Relaxed point defects in AsAlZn3BeS4 (P1)

Each is one defect in a periodic cell, named by the atoms that it adds and removes. Nearby atoms may have rearranged, and its site needn't be the most stable one. Unless it was free, the lattice is the bulk crystal's, which may come from another functional.

P in place of one S atom (Al5As5Be5PS19Zn15, charge +1), relaxed in r2SCAN:
50
Lattice="-7.6619 4.5723 -4.5063 2.2013 -3.6636 -9.041 -7.6869 -6.429 0.015" pbc="T T T"
As -5.556 0.613 -13.198
S -9.967 -3.848 -12.796
Zn -7.862 -4.461 -12.003
P -6.319 -1.398 -11.923
Zn -4.394 -2.454 -11.182
Zn -10.98 -2.528 -11.045
S -3.006 -0.537 -10.76
Be -7.635 -0.73 -10.292
Be -8.723 -7.353 -10.117
S -7.716 -5.442 -9.886
S -6.624 1.071 -9.827
Zn -5.44 -5.701 -9.212
Zn -4.347 0.73 -9.193
As -4.389 -3.604 -9.099
As -10.927 -3.637 -8.976
Al -8.697 -4.012 -8.362
Al -2.177 -4.016 -8.396
S -7.648 -1.955 -8.427
S -1.077 -1.977 -8.271
Zn -5.474 -2.328 -7.432
Zn -6.601 -8.704 -7.314
Zn -12.045 -2.365 -7.346
S -5.572 -6.662 -7.074
S -11.054 -0.286 -7.082
S -4.455 -0.272 -7.09
Zn -8.773 -0.791 -6.701
Zn -2.197 -0.701 -6.59
S -2.035 -5.097 -6.382
S -7.484 1.216 -6.42
S -8.592 -5.126 -6.34
Be -6.597 -5.492 -5.631
Be -5.478 0.85 -5.646
S -5.575 -3.62 -5.383
S -12.159 -3.671 -5.322
Zn -9.074 2.076 -5.037
Zn -9.858 -3.911 -4.685
Zn -3.304 -3.881 -4.722
As -8.737 -1.822 -4.556
As -2.191 -1.807 -4.506
Al -6.556 -2.287 -3.791
Al 0.03 -2.152 -3.839
S -5.546 -0.196 -3.771
S -6.612 -6.549 -3.686
Al -13.09 -2.321 -3.729
Zn -3.367 -0.487 -2.958
S -9.971 -4.891 -2.527
Zn -7.833 -5.536 -1.948
S -6.531 -3.46 -1.762
Be -4.49 -3.736 -1.177
S -3.543 -1.802 -0.965

P in place of one S atom (Al5As5Be5PS19Zn15, charge +3), loosely relaxed in r2SCAN:
50
Lattice="-7.6619 4.5723 -4.5063 2.2013 -3.6636 -9.041 -7.6869 -6.429 0.015" pbc="T T T"
Zn -7.701 -4.001 -11.672
S -6.479 -2.013 -11.545
P -9.866 -2.932 -11.151
Zn -4.284 -2.674 -11.055
S -3.013 -0.632 -10.868
Be -8.682 -7.432 -10.17
Be -7.541 -0.945 -10.085
S -6.611 0.953 -9.859
S -7.732 -5.523 -9.831
Zn -4.32 0.684 -9.345
Zn -5.523 -5.726 -9.183
As -10.797 -3.654 -9.133
As -5.315 -9.888 -8.951
As -4.359 -3.726 -8.955
Al -2.148 -4.152 -8.38
Al -8.603 -4.091 -8.267
S -1.178 -2.064 -8.312
S -7.664 -1.976 -8.21
Zn -4.128 -8.081 -7.709
Zn -12.067 -2.278 -7.577
Zn -5.447 -2.33 -7.402
Zn 0.854 -2.359 -7.305
S -4.429 -0.247 -7.206
S -5.823 -6.708 -7.072
S -11.037 -0.279 -7.1
Zn -2.216 -0.696 -6.618
Zn -8.762 -0.683 -6.519
S -1.972 -5.352 -6.312
S -8.656 -5.121 -6.257
S -7.462 1.326 -6.3
Be -5.425 0.862 -5.749
Be -6.664 -5.465 -5.605
S -12.042 -3.701 -5.553
S -5.662 -3.581 -5.366
Zn -3.42 -3.907 -4.747
Zn -9.816 -3.834 -4.635
As -2.154 -1.926 -4.609
Zn -8.674 2.488 -4.643
As -8.935 -1.663 -4.377
Al -13.213 -2.801 -3.917
Al -6.653 -2.116 -3.862
S -6.61 -6.57 -3.763
Al 0.05 -2.216 -3.834
S -5.451 -0.143 -3.818
Zn -3.217 -0.533 -3.017
S -9.894 -4.913 -2.57
Zn -7.631 -5.265 -2.118
S -6.396 -3.24 -1.839
Be -4.351 -3.37 -1.64
S -3.258 -1.782 -0.886

P in place of one S atom (Al5As5Be5PS19Zn15, atomic moments summing to 0.6 μB), relaxed in r2SCAN:
50
Lattice="-7.6619 4.5723 -4.5063 2.2013 -3.6636 -9.041 -7.6869 -6.429 0.015" pbc="T T T"
As -13.111 -5.497 -13.514
P -9.836 -3.858 -12.875
Zn -7.745 -4.148 -11.863
S -6.644 -2.112 -11.606
Zn -10.867 -2.595 -11.14
Zn -4.382 -2.563 -11.109
S -3.101 -0.586 -10.857
Be -8.772 -7.361 -10.175
Be -7.655 -0.925 -10.177
S -7.732 -5.477 -9.884
S -6.631 0.958 -9.901
Zn -5.461 -5.739 -9.205
Zn -4.348 0.703 -9.249
As -10.922 -3.661 -9.022
As -4.351 -3.671 -9.024
Al -8.708 -4.058 -8.353
Al -2.117 -4.05 -8.381
S -7.686 -1.981 -8.285
S -1.1 -1.971 -8.295
Zn -6.572 -8.747 -7.405
Zn -12.06 -2.359 -7.406
Zn -5.467 -2.347 -7.424
S -11.06 -0.277 -7.151
S -5.53 -6.696 -7.075
S -4.462 -0.282 -7.123
Zn -8.816 -0.699 -6.621
Zn -2.205 -0.706 -6.601
S -7.505 1.274 -6.35
S -8.587 -5.134 -6.33
S -2.008 -5.111 -6.349
Be -6.57 -5.521 -5.662
Be -5.485 0.874 -5.698
S -12.151 -3.692 -5.407
S -5.604 -3.601 -5.389
Zn -3.313 -3.868 -4.757
Zn -9.896 -3.9 -4.721
Zn -8.759 2.529 -4.699
As -8.821 -1.804 -4.525
As -2.175 -1.812 -4.521
Al 0.054 -2.208 -3.862
S -6.605 -6.566 -3.77
Al -13.066 -2.277 -3.839
Al -6.567 -2.196 -3.832
S -5.513 -0.153 -3.792
Zn -3.291 -0.489 -2.915
S -9.961 -4.849 -2.582
Zn -7.705 -5.311 -2.055
S -6.43 -3.298 -1.841
Be -4.389 -3.67 -1.19
S -3.355 -1.767 -0.906

P in place of one S atom (Al5As5Be5PS19Zn15, charge +2, atomic moments summing to 0.6 μB), loosely relaxed in r2SCAN:
50
Lattice="-7.6619 4.5723 -4.5063 2.2013 -3.6636 -9.041 -7.6869 -6.429 0.015" pbc="T T T"
As -13.07 -5.463 -13.509
Zn -7.557 -4.167 -11.89
S -6.635 -2.096 -11.62
Zn -4.375 -2.533 -11.085
Zn -11.142 -2.307 -10.884
S -3.095 -0.552 -10.849
Be -8.769 -7.344 -10.18
Be -7.633 -0.927 -10.175
S -7.767 -5.431 -9.914
S -6.643 0.951 -9.899
Zn -5.528 -5.678 -9.217
Zn -4.383 0.685 -9.238
As -10.949 -3.657 -9.01
As -4.377 -3.646 -9.009
Al -8.72 -4.037 -8.351
Al -2.127 -3.973 -8.43
S -7.737 -1.951 -8.28
S -1.081 -1.942 -8.296
Zn -6.581 -8.778 -7.39
Zn -12.16 -2.459 -7.354
Zn -5.525 -2.333 -7.435
S -5.625 -6.671 -7.105
S -4.466 -0.314 -7.12
Zn -2.211 -0.736 -6.586
Zn -8.699 -0.716 -6.521
S -1.981 -5.127 -6.434
S -8.616 -5.151 -6.343
S -11.213 -0.477 -6.349
S -7.51 1.27 -6.327
Be -6.627 -5.531 -5.651
Be -5.496 0.802 -5.69
S -12.155 -3.813 -5.409
S -5.59 -3.641 -5.359
Zn -3.299 -3.689 -5.172
Zn -9.91 -3.976 -4.717
Zn -8.719 2.558 -4.696
As -8.724 -1.938 -4.514
As -2.172 -1.824 -4.456
P -11.72 -0.453 -4.239
Al -13.065 -2.399 -3.882
S -6.632 -6.572 -3.761
Al -6.488 -2.218 -3.777
Al 0.061 -2.234 -3.85
S -5.523 -0.156 -3.762
Zn -3.324 -0.447 -2.929
S -9.959 -4.851 -2.563
Zn -7.717 -5.313 -2.059
S -6.485 -3.26 -1.772
Be -4.536 -3.356 -1.108
S -3.332 -1.681 -0.902

P in place of one S atom (Al5As5Be5PS19Zn15, charge -1), relaxed in r2SCAN:
50
Lattice="-7.6619 4.5723 -4.5063 2.2013 -3.6636 -9.041 -7.6869 -6.429 0.015" pbc="T T T"
S -9.879 -3.826 -12.811
Zn -7.666 -4.2 -11.935
S -6.677 -2.138 -11.624
Zn -10.992 -2.571 -11.088
Zn -4.411 -2.512 -11.095
S -3.084 -0.545 -10.886
Be -8.78 -7.367 -10.185
Be -7.664 -0.934 -10.179
S -7.749 -5.476 -9.9
P -6.647 0.912 -9.909
Zn -4.46 0.715 -9.267
Zn -5.481 -5.717 -9.221
As -5.473 -10.039 -9.025
As -10.918 -3.695 -9.011
As -4.359 -3.65 -9.023
Al -2.133 -4.045 -8.353
Al -8.706 -4.068 -8.344
S -7.688 -2.012 -8.277
S -1.111 -1.976 -8.313
Zn -12.051 -2.377 -7.422
Zn -5.47 -2.321 -7.417
Zn -6.591 -8.819 -7.299
S -5.577 -6.692 -7.109
S -11.04 -0.298 -7.084
S -4.446 -0.268 -7.081
Zn -8.767 -0.731 -6.576
Zn -2.197 -0.738 -6.586
S -8.591 -5.158 -6.329
S -2.052 -5.155 -6.346
S -7.503 1.27 -6.302
Be -6.566 -5.528 -5.665
Be -5.482 0.884 -5.663
S -12.144 -3.649 -5.371
S -5.554 -3.622 -5.386
Zn -9.874 -3.913 -4.705
Zn -3.275 -3.875 -4.713
Zn -8.742 2.541 -4.691
As -8.75 -1.853 -4.497
As -2.167 -1.808 -4.481
Al 0.082 -2.246 -3.867
S -6.592 -6.558 -3.776
Al -13.118 -2.232 -3.843
Al -6.524 -2.224 -3.842
S -5.516 -0.143 -3.753
Zn -3.305 -0.507 -2.893
S -9.958 -4.869 -2.571
Zn -7.686 -5.327 -2.088
S -6.408 -3.303 -1.822
Be -4.386 -3.687 -1.152
S -3.372 -1.791 -0.86
